Relaxed structures from a DFT study of these cases:
- pentakis(dimethylamido)tantalum adsorbed on Cu2O(100) with 5.6 bridging OH per nm² (a model of copper's native oxide)
- the reaction O-H* + Ta(NMe2)5 → O-Ta(NMe2)4* + HNMe2 (Ta(NMe2)5 = pentakis(dimethylamido)tantalum) on Cu2O(100) with 5.6 bridging OH per nm² (a model of copper's native oxide)
- the reaction Ta(NMe2)5 → Ta(NMe2)4* + NMe2* (with further changes of bonds; Ta(NMe2)5 = pentakis(dimethylamido)tantalum) on Cu2O(100) with 5.6 bridging OH per nm² (a model of copper's native oxide)

They can include metastable forms and reference structures, such as a clean host or a free molecule. Learned potentials proposed many of the starting structures, and made any amorphous part.

A slab (C10Cu64H46N5O40Ta), relaxed in r2SCAN+rVV10 with the first 56 atoms held:
166
Lattice="11.9648 0 0 0 11.9648 0 0 0 32.5" pbc="T T F"
H 2.984 0.804 6.008
H 8.967 0.816 6.012
H 5.975 3.802 6.002
H 11.955 3.81 6.005
H 2.991 6.791 6.003
H 8.97 6.787 6
H -0.001 9.783 6.015
H 5.982 9.79 6.003
O 5.976 2.989 6.521
O 11.957 2.994 6.521
O 2.989 5.976 6.522
O 8.971 5.975 6.521
O 5.98 8.975 6.521
O 11.962 8.967 6.53
O 2.984 11.954 6.526
O 8.966 11.963 6.525
Cu 1.565 0.014 7.71
Cu 4.402 0.014 7.711
Cu 7.549 0.019 7.712
Cu 10.384 0.017 7.71
Cu 1.411 3.013 7.706
Cu 4.558 3.011 7.706
Cu 7.394 3.013 7.707
Cu 10.54 3.014 7.707
Cu 1.57 6.001 7.706
Cu 4.406 5.999 7.708
Cu 7.552 5.999 7.706
Cu 10.388 6.001 7.708
Cu 1.416 8.988 7.714
Cu 4.563 8.997 7.706
Cu 7.397 8.995 7.708
Cu 10.542 8.988 7.713
O 5.975 0.001 8.656
O 2.984 2.988 8.651
O 8.967 2.99 8.653
O 5.98 5.982 8.652
O 11.962 5.983 8.652
O 2.992 8.972 8.655
O 8.968 8.971 8.656
O 11.957 11.963 8.655
Cu 2.983 1.487 9.714
Cu 5.978 1.505 9.71
Cu 8.969 1.488 9.714
Cu 11.958 1.503 9.708
Cu 2.985 4.491 9.708
Cu 5.98 4.481 9.716
Cu 8.97 4.493 9.71
Cu 11.96 4.482 9.714
Cu 2.989 7.469 9.715
Cu 5.978 7.486 9.708
Cu 8.969 7.469 9.718
Cu 11.961 7.485 9.71
Cu 2.986 10.476 9.71
Cu 5.977 10.464 9.718
Cu 8.969 10.476 9.71
Cu 11.958 10.46 9.715
O 0.008 2.989 10.789
O 5.952 2.989 10.792
O 3 5.978 10.789
O 8.998 5.978 10.796
O 5.962 8.971 10.793
O 11.954 8.97 10.792
O 3.004 11.963 10.783
O 8.961 11.962 10.789
Cu 7.456 2.988 11.849
Cu 10.467 11.953 11.839
Cu 1.488 3.009 11.883
Cu 4.473 3.006 11.888
Cu 10.472 2.985 11.852
Cu 1.529 5.972 11.89
Cu 4.493 5.978 11.865
Cu 7.502 5.972 11.863
Cu 10.499 5.963 11.862
Cu 1.473 8.957 11.878
Cu 4.474 8.963 11.878
Cu 7.457 8.956 11.864
Cu 10.455 8.955 11.86
Cu 1.52 11.953 11.855
Cu 4.481 11.96 11.871
Cu 7.475 11.958 11.866
O 8.963 2.98 12.904
O 0.028 5.953 12.942
O 6.001 5.972 12.92
O 2.97 8.96 12.939
O 8.956 8.951 12.933
O 0.011 11.941 12.889
O 5.978 11.955 12.931
O 2.978 3.036 12.96
Cu 8.978 1.403 13.847
Cu 6.05 4.379 13.844
Cu 6.04 7.56 13.848
Cu 11.901 7.563 13.833
Cu 3.004 1.443 13.873
Cu 11.909 1.529 13.854
Cu 6.035 1.555 13.882
Cu 11.904 4.351 13.853
Cu 9 4.548 13.865
Cu 3.101 4.607 13.911
Cu 3.066 7.398 13.901
Cu 9.018 7.379 13.889
Cu 6.027 10.39 13.88
Cu 11.909 10.391 13.862
Cu 2.992 10.543 13.871
Cu 8.995 10.531 13.873
O 2.955 0.011 15.037
O 11.77 2.928 15.04
O 11.879 8.976 15.041
O 6.074 2.974 15.06
O 3.163 6.009 15.123
O 9.006 5.954 15.069
O 6.063 8.969 15.054
O 8.977 11.958 15.052
H 6.917 2.975 15.532
H 4.041 6.05 15.529
H 6.904 8.968 15.53
H 11.039 8.965 15.518
H 3.743 0.004 15.594
H 9.803 0.028 15.551
H 0.558 2.915 15.644
H 9.826 5.921 15.581
H 0.145 5.48 15.952
H 6.156 6.416 16.109
H 3.643 2.917 16.241
H 2.403 9.091 16.209
H 0.914 7.026 16.333
H 2.086 3.737 16.466
H 5.365 4.875 16.534
H 4.034 8.452 16.524
C 0.362 6.197 16.772
C 5.837 5.766 16.949
C 2.885 3.206 16.989
C 3.147 8.872 16.994
H 11.351 6.578 17.13
H 2.487 2.271 17.416
H 6.772 5.451 17.44
H 3.42 9.843 17.44
H 0 3.769 17.693
H 6.012 8.285 17.672
N 1.107 5.58 17.833
H 0.679 8.853 17.804
H 5.324 3.082 17.884
N 4.953 6.454 17.86
N 3.447 4.071 18
N 2.6 7.975 17.988
C 0.344 4.507 18.436
Ta 3.019 6.027 18.398
C 5.651 7.587 18.442
C 4.589 3.423 18.627
C 1.409 8.57 18.576
H 11.406 4.899 18.93
H 6.528 7.247 19.013
H 5.002 8.147 19.114
H 1.67 9.487 19.124
H 4.266 2.536 19.191
H 0.935 3.976 19.184
H 5.089 4.104 19.318
H 0.926 7.881 19.27
N 2.996 6.028 20.38
H 2.751 3.95 20.584
H 3.233 8.106 20.593
C 2.841 4.842 21.202
C 3.154 7.211 21.207
H 1.945 4.917 21.833
H 4.056 7.138 21.83
H 3.704 4.71 21.869
H 2.296 7.332 21.883

A slab (Cu64H16O40), relaxed in r2SCAN+rVV10 with the first 56 atoms held:
120
Lattice="11.9648 0 0 0 11.9648 0 0 0 32.5" pbc="T T F"
H 2.984 0.804 6.008
H 8.967 0.816 6.012
H 5.975 3.802 6.002
H 11.955 3.81 6.005
H 2.991 6.791 6.003
H 8.97 6.787 6
H -0.001 9.783 6.015
H 5.982 9.79 6.003
O 5.976 2.989 6.521
O 11.957 2.994 6.521
O 2.989 5.976 6.522
O 8.971 5.975 6.521
O 5.98 8.975 6.521
O 11.962 8.967 6.53
O 2.984 11.954 6.526
O 8.966 11.963 6.525
Cu 1.565 0.014 7.71
Cu 4.402 0.014 7.711
Cu 7.549 0.019 7.712
Cu 10.384 0.017 7.71
Cu 1.411 3.013 7.706
Cu 4.558 3.011 7.706
Cu 7.394 3.013 7.707
Cu 10.54 3.014 7.707
Cu 1.57 6.001 7.706
Cu 4.406 5.999 7.708
Cu 7.552 5.999 7.706
Cu 10.388 6.001 7.708
Cu 1.416 8.988 7.714
Cu 4.563 8.997 7.706
Cu 7.397 8.995 7.708
Cu 10.542 8.988 7.713
O 5.975 0.001 8.656
O 2.984 2.988 8.651
O 8.967 2.99 8.653
O 5.98 5.982 8.652
O 11.962 5.983 8.652
O 2.992 8.972 8.655
O 8.968 8.971 8.656
O 11.957 11.963 8.655
Cu 2.983 1.487 9.714
Cu 5.978 1.505 9.71
Cu 8.969 1.488 9.714
Cu 11.958 1.503 9.708
Cu 2.985 4.491 9.708
Cu 5.98 4.481 9.716
Cu 8.97 4.493 9.71
Cu 11.96 4.482 9.714
Cu 2.989 7.469 9.715
Cu 5.978 7.486 9.708
Cu 8.969 7.469 9.718
Cu 11.961 7.485 9.71
Cu 2.986 10.476 9.71
Cu 5.977 10.464 9.718
Cu 8.969 10.476 9.71
Cu 11.958 10.46 9.715
O 0.001 2.99 10.787
O 5.973 2.99 10.79
O 2.998 5.977 10.788
O 8.973 5.978 10.794
O 5.971 8.971 10.793
O 11.957 8.97 10.792
O 2.993 11.962 10.789
O 8.975 11.962 10.792
Cu 1.492 2.985 11.864
Cu 4.492 2.99 11.876
Cu 7.468 2.984 11.858
Cu 10.476 2.984 11.862
Cu 1.509 5.971 11.865
Cu 4.484 5.976 11.871
Cu 7.486 5.972 11.873
Cu 10.47 5.972 11.86
Cu 1.485 8.967 11.864
Cu 4.484 8.959 11.876
Cu 7.461 8.964 11.871
Cu 10.466 8.963 11.869
Cu 1.504 11.958 11.863
Cu 4.486 11.956 11.862
Cu 7.488 11.957 11.87
Cu 10.471 11.961 11.861
O 2.99 2.988 12.931
O 8.97 2.979 12.917
O 0.006 5.967 12.922
O 5.985 5.973 12.935
O 2.979 8.956 12.931
O 8.965 8.963 12.935
O 0.006 11.959 12.925
O 5.985 11.956 12.926
Cu 3.011 1.418 13.878
Cu 8.989 1.403 13.86
Cu 0.012 1.567 13.871
Cu 6.002 1.564 13.873
Cu 0.012 4.394 13.869
Cu 6.01 4.4 13.881
Cu 2.984 4.555 13.884
Cu 8.991 4.554 13.861
Cu 2.961 7.388 13.884
Cu 9.014 7.39 13.883
Cu 0.017 7.538 13.871
Cu 6 7.549 13.876
Cu 0.003 10.387 13.873
Cu 5.991 10.384 13.872
Cu 2.999 10.529 13.875
Cu 9.017 10.536 13.883
O 0.083 8.962 15.045
O 2.957 11.956 15.046
O 5.99 2.979 15.062
O 11.927 2.981 15.062
O 2.915 5.97 15.067
O 9.003 5.964 15.061
O 5.973 8.968 15.059
O 8.993 11.96 15.063
H 9.817 0.029 15.565
H 0.765 2.981 15.598
H 6.802 2.975 15.583
H 9.831 5.931 15.557
H 3.702 5.987 15.626
H 6.782 8.973 15.584
H 11.279 8.957 15.627
H 3.736 11.944 15.614

A slab (C8Cu64H39N4O40Ta), relaxed in r2SCAN+rVV10 with the first 56 atoms held:
156
Lattice="11.9648 0 0 0 11.9648 0 0 0 32.5" pbc="T T F"
H 2.984 0.804 6.008
H 8.967 0.816 6.012
H 5.975 3.802 6.002
H 11.955 3.81 6.005
H 2.991 6.791 6.003
H 8.97 6.787 6
H -0.001 9.783 6.015
H 5.982 9.79 6.003
O 5.976 2.989 6.521
O 11.957 2.994 6.521
O 2.989 5.976 6.522
O 8.971 5.975 6.521
O 5.98 8.975 6.521
O 11.962 8.967 6.53
O 2.984 11.954 6.526
O 8.966 11.963 6.525
Cu 1.565 0.014 7.71
Cu 4.402 0.014 7.711
Cu 7.549 0.019 7.712
Cu 10.384 0.017 7.71
Cu 1.411 3.013 7.706
Cu 4.558 3.011 7.706
Cu 7.394 3.013 7.707
Cu 10.54 3.014 7.707
Cu 1.57 6.001 7.706
Cu 4.406 5.999 7.708
Cu 7.552 5.999 7.706
Cu 10.388 6.001 7.708
Cu 1.416 8.988 7.714
Cu 4.563 8.997 7.706
Cu 7.397 8.995 7.708
Cu 10.542 8.988 7.713
O 5.975 0.001 8.656
O 2.984 2.988 8.651
O 8.967 2.99 8.653
O 5.98 5.982 8.652
O 11.962 5.983 8.652
O 2.992 8.972 8.655
O 8.968 8.971 8.656
O 11.957 11.963 8.655
Cu 2.983 1.487 9.714
Cu 5.978 1.505 9.71
Cu 8.969 1.488 9.714
Cu 11.958 1.503 9.708
Cu 2.985 4.491 9.708
Cu 5.98 4.481 9.716
Cu 8.97 4.493 9.71
Cu 11.96 4.482 9.714
Cu 2.989 7.469 9.715
Cu 5.978 7.486 9.708
Cu 8.969 7.469 9.718
Cu 11.961 7.485 9.71
Cu 2.986 10.476 9.71
Cu 5.977 10.464 9.718
Cu 8.969 10.476 9.71
Cu 11.958 10.46 9.715
O 0.035 2.989 10.788
O 5.954 2.989 10.792
O 2.996 5.975 10.79
O 8.99 5.978 10.796
O 5.928 8.971 10.79
O 11.941 8.971 10.793
O 2.982 11.963 10.779
O 8.997 11.963 10.793
Cu 7.478 2.988 11.823
Cu 10.497 2.989 11.841
Cu 10.432 8.974 11.847
Cu 4.476 11.946 11.848
Cu 7.492 11.943 11.849
Cu 4.477 3.04 11.889
Cu 1.507 3.052 11.89
Cu 1.534 5.987 11.905
Cu 4.472 5.983 11.89
Cu 7.486 5.989 11.854
Cu 10.491 5.984 11.865
Cu 1.453 8.908 11.884
Cu 4.437 8.907 11.871
Cu 7.422 8.974 11.857
Cu 1.512 11.944 11.875
Cu 10.496 11.96 11.866
O 8.985 2.988 12.881
O 0.022 6.001 12.947
O 5.992 6.003 12.926
O 2.945 8.822 12.941
O 8.926 8.988 12.912
O 0.028 11.94 12.947
O 5.981 11.918 12.899
O 2.991 3.113 12.971
Cu 3.02 10.483 13.742
Cu 8.977 1.41 13.828
Cu 3.018 1.45 13.763
Cu 6.108 1.535 13.818
Cu 8.956 4.569 13.825
Cu 11.911 1.555 13.878
Cu 6.092 4.42 13.851
Cu 11.865 4.407 13.851
Cu 3.079 7.25 13.931
Cu 8.915 7.407 13.854
Cu 5.99 7.557 13.903
Cu 11.786 7.569 13.881
Cu 5.976 10.363 13.877
Cu 11.801 10.374 13.885
Cu 8.95 10.563 13.863
Cu 3.139 4.647 13.996
O 3.005 11.942 14.884
O 6.229 2.964 14.981
O 11.712 2.985 15.028
O 8.866 5.979 15.029
O 8.941 0.017 15.055
O 5.961 8.972 15.097
O 11.605 8.971 15.081
O 3.215 5.975 15.267
H 7.106 2.968 15.387
H 10.69 8.977 15.396
H 3.808 11.935 15.42
H 9.768 0.035 15.553
H 9.664 5.972 15.572
H 6.779 8.98 15.609
H 0.459 3.039 15.679
H 3.491 8.594 15.671
H 1.903 9.41 15.827
H 3.984 2.537 15.852
H 2.308 3.035 16.122
H 11.912 6.512 16.41
C 2.705 8.891 16.373
C 3.256 2.829 16.626
H 11.05 4.95 16.552
H 3.161 9.637 17.046
C 11.693 5.674 17.076
N 2.204 7.757 17.108
Ta 2.77 5.784 17.157
H 3.103 1.955 17.278
H 5.669 3.211 17.284
N 3.719 3.984 17.366
N 0.957 5.02 17.499
H 11.925 3.202 17.912
H 11.128 6.056 17.939
H 0.558 8.816 17.874
C 4.976 3.652 18.009
H 4.524 8.085 18.161
C 1.419 8.235 18.233
C 0.654 3.909 18.389
H 5.438 4.542 18.43
H 1.563 3.376 18.66
H 4.833 2.916 18.815
H 1.045 7.408 18.839
N 3.727 6.274 18.866
H 2.009 8.893 18.889
C 4.534 7.46 19.054
H 0.169 4.262 19.309
H 5.581 7.196 19.267
H 3.125 4.566 19.935
H 4.177 8.062 19.904
C 3.683 5.49 20.083
H 4.687 5.221 20.445
H 3.194 6.06 20.886

A slab (C8Cu64H39N4O40Ta), relaxed in r2SCAN+rVV10 with the first 56 atoms held:
156
Lattice="11.9648 0 0 0 11.9648 0 0 0 32.5" pbc="T T F"
H 2.984 0.804 6.008
H 8.967 0.816 6.012
H 5.975 3.802 6.002
H 11.955 3.81 6.005
H 2.991 6.791 6.003
H 8.97 6.787 6
H -0.001 9.783 6.015
H 5.982 9.79 6.003
O 5.976 2.989 6.521
O 11.957 2.994 6.521
O 2.989 5.976 6.522
O 8.971 5.975 6.521
O 5.98 8.975 6.521
O 11.962 8.967 6.53
O 2.984 11.954 6.526
O 8.966 11.963 6.525
Cu 1.565 0.014 7.71
Cu 4.402 0.014 7.711
Cu 7.549 0.019 7.712
Cu 10.384 0.017 7.71
Cu 1.411 3.013 7.706
Cu 4.558 3.011 7.706
Cu 7.394 3.013 7.707
Cu 10.54 3.014 7.707
Cu 1.57 6.001 7.706
Cu 4.406 5.999 7.708
Cu 7.552 5.999 7.706
Cu 10.388 6.001 7.708
Cu 1.416 8.988 7.714
Cu 4.563 8.997 7.706
Cu 7.397 8.995 7.708
Cu 10.542 8.988 7.713
O 5.975 0.001 8.656
O 2.984 2.988 8.651
O 8.967 2.99 8.653
O 5.98 5.982 8.652
O 11.962 5.983 8.652
O 2.992 8.972 8.655
O 8.968 8.971 8.656
O 11.957 11.963 8.655
Cu 2.983 1.487 9.714
Cu 5.978 1.505 9.71
Cu 8.969 1.488 9.714
Cu 11.958 1.503 9.708
Cu 2.985 4.491 9.708
Cu 5.98 4.481 9.716
Cu 8.97 4.493 9.71
Cu 11.96 4.482 9.714
Cu 2.989 7.469 9.715
Cu 5.978 7.486 9.708
Cu 8.969 7.469 9.718
Cu 11.961 7.485 9.71
Cu 2.986 10.476 9.71
Cu 5.977 10.464 9.718
Cu 8.969 10.476 9.71
Cu 11.958 10.46 9.715
O 5.985 2.991 10.791
O 11.955 2.989 10.788
O 3.003 5.977 10.787
O 8.941 5.978 10.795
O 5.982 8.971 10.789
O 11.953 8.97 10.792
O 2.957 11.962 10.788
O 9.017 11.962 10.792
Cu 4.464 0.004 11.841
Cu 7.512 0.002 11.845
Cu 1.48 2.983 11.864
Cu 4.492 2.986 11.863
Cu 7.478 2.988 11.865
Cu 10.471 2.986 11.872
Cu 1.506 5.966 11.853
Cu 4.478 5.977 11.885
Cu 7.454 5.981 11.88
Cu 10.444 5.969 11.852
Cu 1.481 8.966 11.864
Cu 4.489 8.969 11.861
Cu 7.471 8.973 11.868
Cu 10.469 8.966 11.876
Cu 1.493 11.953 11.9
Cu 10.491 11.951 11.898
O 5.988 0.013 12.87
O 2.987 2.987 12.915
O 8.975 2.985 12.937
O 11.958 5.954 12.893
O 2.987 8.963 12.918
O 8.969 8.978 12.936
O 5.966 5.983 12.962
O 0.012 11.94 12.99
Cu 3.011 1.397 13.84
Cu 11.921 4.379 13.845
Cu 2.99 4.594 13.816
Cu 2.974 7.37 13.837
Cu 11.946 7.543 13.822
Cu 5.975 10.427 13.846
Cu 3.004 10.551 13.845
Cu 8.98 1.41 13.881
Cu 6.017 1.557 13.858
Cu 11.95 1.552 13.929
Cu 6.007 4.38 13.866
Cu 8.946 4.562 13.88
Cu 8.937 7.406 13.882
Cu 5.973 7.585 13.869
Cu 0.033 10.364 13.933
Cu 8.974 10.548 13.886
O 2.973 5.975 15.033
O 5.925 9.023 15.04
O 2.991 11.959 15.048
O 6.013 2.958 15.058
O 11.808 2.993 15.07
O 8.864 5.984 15.059
O 11.898 8.913 15.066
O 8.94 11.963 15.076
H 9.753 -0.001 15.597
H 6.841 2.965 15.555
H 9.647 5.988 15.624
H 6.724 9.031 15.581
H 3.814 11.953 15.553
H 0.568 3.054 15.707
H 0.697 8.817 15.652
H 2.548 3.238 15.944
H 0.108 6.47 16.046
H 5.704 5.455 16.137
H 3.624 8.791 16.177
H 3.926 2.326 16.541
H 11.174 5.037 16.595
H 6.605 6.904 16.606
H 2.184 9.765 16.556
C 3.1 2.979 16.854
C 11.85 5.846 16.917
Ta 2.936 5.988 16.931
C 5.939 6.113 16.979
C 2.901 9.031 16.96
N 2.223 7.839 17.449
H 2.431 2.395 17.506
N 3.628 4.168 17.493
N 1.096 5.274 17.473
H 11.3 6.471 17.639
N 4.735 6.679 17.555
H 6.517 5.523 17.707
H 3.448 9.555 17.759
H 5.333 3.183 18.244
H 0.524 8.868 18.185
H 0.074 3.623 18.304
H 5.691 8.384 18.346
C 1.326 8.197 18.529
C 4.487 3.794 18.593
C 0.763 4.428 18.6
C 5.066 7.537 18.667
H 1.661 3.981 19.024
H 0.868 7.31 18.964
H 4.877 4.679 19.094
H 4.166 7.931 19.138
H 3.947 3.191 19.34
H 1.86 8.73 19.33
H 0.256 4.995 19.397
H 5.64 6.994 19.435

A slab (Cu64H16O40), relaxed in r2SCAN+rVV10 with the first 56 atoms held:
120
Lattice="11.9648 0 0 0 11.9648 0 0 0 32.5" pbc="T T F"
H 2.984 0.804 6.008
H 8.967 0.816 6.012
H 5.975 3.802 6.002
H 11.955 3.81 6.005
H 2.991 6.791 6.003
H 8.97 6.787 6
H -0.001 9.783 6.015
H 5.982 9.79 6.003
O 5.976 2.989 6.521
O 11.957 2.994 6.521
O 2.989 5.976 6.522
O 8.971 5.975 6.521
O 5.98 8.975 6.521
O 11.962 8.967 6.53
O 2.984 11.954 6.526
O 8.966 11.963 6.525
Cu 1.565 0.014 7.71
Cu 4.402 0.014 7.711
Cu 7.549 0.019 7.712
Cu 10.384 0.017 7.71
Cu 1.411 3.013 7.706
Cu 4.558 3.011 7.706
Cu 7.394 3.013 7.707
Cu 10.54 3.014 7.707
Cu 1.57 6.001 7.706
Cu 4.406 5.999 7.708
Cu 7.552 5.999 7.706
Cu 10.388 6.001 7.708
Cu 1.416 8.988 7.714
Cu 4.563 8.997 7.706
Cu 7.397 8.995 7.708
Cu 10.542 8.988 7.713
O 5.975 0.001 8.656
O 2.984 2.988 8.651
O 8.967 2.99 8.653
O 5.98 5.982 8.652
O 11.962 5.983 8.652
O 2.992 8.972 8.655
O 8.968 8.971 8.656
O 11.957 11.963 8.655
Cu 2.983 1.487 9.714
Cu 5.978 1.505 9.71
Cu 8.969 1.488 9.714
Cu 11.958 1.503 9.708
Cu 2.985 4.491 9.708
Cu 5.98 4.481 9.716
Cu 8.97 4.493 9.71
Cu 11.96 4.482 9.714
Cu 2.989 7.469 9.715
Cu 5.978 7.486 9.708
Cu 8.969 7.469 9.718
Cu 11.961 7.485 9.71
Cu 2.986 10.476 9.71
Cu 5.977 10.464 9.718
Cu 8.969 10.476 9.71
Cu 11.958 10.46 9.715
O 5.98 2.99 10.792
O 11.961 2.99 10.788
O 2.981 5.977 10.789
O 8.977 5.978 10.792
O 0.001 8.97 10.793
O 5.985 8.971 10.791
O 2.985 11.962 10.792
O 8.966 11.962 10.79
Cu 1.488 2.983 11.862
Cu 4.49 2.985 11.869
Cu 7.474 2.988 11.864
Cu 10.475 2.987 11.868
Cu 1.496 5.979 11.873
Cu 4.477 5.975 11.858
Cu 7.485 5.977 11.865
Cu 10.467 5.979 11.869
Cu 1.494 8.97 11.867
Cu 4.497 8.969 11.869
Cu 7.478 8.966 11.865
Cu 10.479 8.968 11.872
Cu 1.496 11.957 11.868
Cu 4.479 11.96 11.865
Cu 7.479 11.961 11.87
Cu 10.459 11.956 11.862
O 2.988 2.981 12.927
O 8.975 2.987 12.928
O 5.98 5.976 12.918
O 11.963 5.983 12.938
O 2.996 8.969 12.929
O 8.978 8.967 12.929
O 5.979 11.96 12.931
O 11.958 11.954 12.926
Cu 3.021 1.411 13.876
Cu 8.968 1.413 13.872
Cu 0.011 1.562 13.871
Cu 5.993 1.572 13.873
Cu 0.014 4.404 13.875
Cu 5.992 4.406 13.87
Cu 3.01 4.555 13.872
Cu 8.987 4.56 13.874
Cu 3.01 7.393 13.872
Cu 8.982 7.395 13.876
Cu 5.992 7.547 13.87
Cu 0.04 7.556 13.882
Cu 0.044 10.388 13.88
Cu 5.994 10.384 13.873
Cu 3.021 10.543 13.875
Cu 8.958 10.541 13.873
O 5.964 2.991 15.058
O 11.949 2.981 15.053
O 2.986 5.974 15.056
O 8.953 5.977 15.061
O 0.026 8.974 15.069
O 5.961 8.963 15.057
O 3.005 11.96 15.064
O 8.917 11.96 15.057
H 0.793 2.981 15.58
H 6.773 2.992 15.584
H 3.796 5.973 15.581
H 9.762 5.978 15.588
H 0.839 8.972 15.59
H 6.769 8.962 15.585
H 3.821 11.959 15.58
H 9.72 11.955 15.593

A slab (C10Cu64H46N5O40Ta), relaxed in r2SCAN+rVV10 with the first 56 atoms held:
166
Lattice="11.9648 0 0 0 11.9648 0 0 0 32.5" pbc="T T F"
H 2.984 0.804 6.008
H 8.967 0.816 6.012
H 5.975 3.802 6.002
H 11.955 3.81 6.005
H 2.991 6.791 6.003
H 8.97 6.787 6
H -0.001 9.783 6.015
H 5.982 9.79 6.003
O 5.976 2.989 6.521
O 11.957 2.994 6.521
O 2.989 5.976 6.522
O 8.971 5.975 6.521
O 5.98 8.975 6.521
O 11.962 8.967 6.53
O 2.984 11.954 6.526
O 8.966 11.963 6.525
Cu 1.565 0.014 7.71
Cu 4.402 0.014 7.711
Cu 7.549 0.019 7.712
Cu 10.384 0.017 7.71
Cu 1.411 3.013 7.706
Cu 4.558 3.011 7.706
Cu 7.394 3.013 7.707
Cu 10.54 3.014 7.707
Cu 1.57 6.001 7.706
Cu 4.406 5.999 7.708
Cu 7.552 5.999 7.706
Cu 10.388 6.001 7.708
Cu 1.416 8.988 7.714
Cu 4.563 8.997 7.706
Cu 7.397 8.995 7.708
Cu 10.542 8.988 7.713
O 5.975 0.001 8.656
O 2.984 2.988 8.651
O 8.967 2.99 8.653
O 5.98 5.982 8.652
O 11.962 5.983 8.652
O 2.992 8.972 8.655
O 8.968 8.971 8.656
O 11.957 11.963 8.655
Cu 2.983 1.487 9.714
Cu 5.978 1.505 9.71
Cu 8.969 1.488 9.714
Cu 11.958 1.503 9.708
Cu 2.985 4.491 9.708
Cu 5.98 4.481 9.716
Cu 8.97 4.493 9.71
Cu 11.96 4.482 9.714
Cu 2.989 7.469 9.715
Cu 5.978 7.486 9.708
Cu 8.969 7.469 9.718
Cu 11.961 7.485 9.71
Cu 2.986 10.476 9.71
Cu 5.977 10.464 9.718
Cu 8.969 10.476 9.71
Cu 11.958 10.46 9.715
O 5.929 2.988 10.794
O 11.952 2.989 10.78
O 2.977 5.977 10.787
O 9.105 5.977 10.784
O 0.006 8.969 10.803
O 5.941 8.973 10.799
O 3.015 11.963 10.785
O 8.915 11.963 10.788
Cu 10.45 2.94 11.829
Cu 7.442 2.961 11.84
Cu 4.531 5.972 11.775
Cu 7.571 5.959 11.789
Cu 7.463 8.963 11.84
Cu 10.459 8.973 11.833
Cu 1.522 11.898 11.843
Cu 10.423 11.897 11.832
Cu 4.476 -0.001 11.894
Cu 1.457 2.985 11.877
Cu 4.436 2.967 11.877
Cu 1.538 5.964 11.934
Cu 10.541 6.025 11.949
Cu 1.498 8.966 11.862
Cu 4.449 8.958 11.892
Cu 7.433 11.951 11.88
O 6.054 5.95 12.806
O 11.956 11.831 12.84
O 8.956 2.904 12.887
O 8.975 8.962 12.898
O 2.934 2.98 12.955
O 0.067 5.974 13.035
O 2.946 8.949 12.978
O 5.953 11.963 12.984
Cu 11.82 1.438 13.791
Cu 11.794 4.326 13.846
Cu 6.062 4.401 13.819
Cu 8.926 4.499 13.804
Cu 3.34 4.583 13.78
Cu 8.868 7.352 13.788
Cu 6.092 7.507 13.799
Cu 8.923 10.55 13.828
Cu 2.986 1.388 13.87
Cu 8.911 1.355 13.875
Cu 6.041 1.581 13.913
Cu 3.277 7.375 13.88
Cu 6.024 10.37 13.892
Cu 3.019 10.525 13.912
Cu 11.807 10.592 14.182
Cu 0.713 6.676 14.602
O 3.899 5.961 14.887
O 11.566 2.85 14.951
O 8.833 5.928 14.973
O 6.21 8.918 15.008
O 6.08 3.019 15.072
O 8.882 11.92 15.092
O 3.025 11.954 15.091
H 3.878 0.023 15.545
H 6.928 3.049 15.534
H 9.634 5.917 15.513
H 8.016 11.896 15.519
H 5.475 8.846 15.628
H 0.252 2.856 15.664
H 10.338 8.319 15.666
H 3.511 5.827 15.787
N 11.779 9.832 15.925
H 3.612 3.491 16.006
H 0.559 9.13 16.012
H 1.866 3.812 16.075
O 1.124 7.289 16.256
H 9.711 9.843 16.328
C 10.546 9.142 16.354
H 3.553 8.173 16.455
H 1.08 11.397 16.567
C 2.77 3.717 16.679
H 11.301 11.728 16.707
H 10.479 4.405 16.809
C 0.112 10.97 16.832
H 10.783 6.14 17.114
H 2.665 2.844 17.34
H 5.114 4.666 17.251
N 3.026 4.953 17.408
H 4.977 7.687 17.404
H 10.669 8.744 17.367
C 10.854 5.136 17.543
C 4.001 8.201 17.454
H 4.198 9.254 17.712
Ta 1.58 6.405 17.815
H 0.088 2.729 17.876
N 0.265 4.842 17.904
H 0.121 10.638 17.874
C 4.345 4.832 18.019
H 10.18 5.109 18.412
N 3.111 7.6 18.426
C 0.347 3.558 18.556
H 4.599 5.725 18.582
H 4.387 3.973 18.705
H 1.35 3.382 18.944
H 1.246 9.153 19.032
H 11.607 3.486 19.399
N 0.543 7.205 19.389
C 0.601 8.615 19.724
H 11.562 9.066 19.696
C 3.612 7.796 19.768
H 4.622 7.377 19.898
H 3.682 8.866 20.012
H 11.655 5.459 20.194
C 11.707 6.527 20.387
H 10.681 6.925 20.42
H 2.953 7.319 20.494
H 0.988 8.778 20.743
H 0.165 6.668 21.394
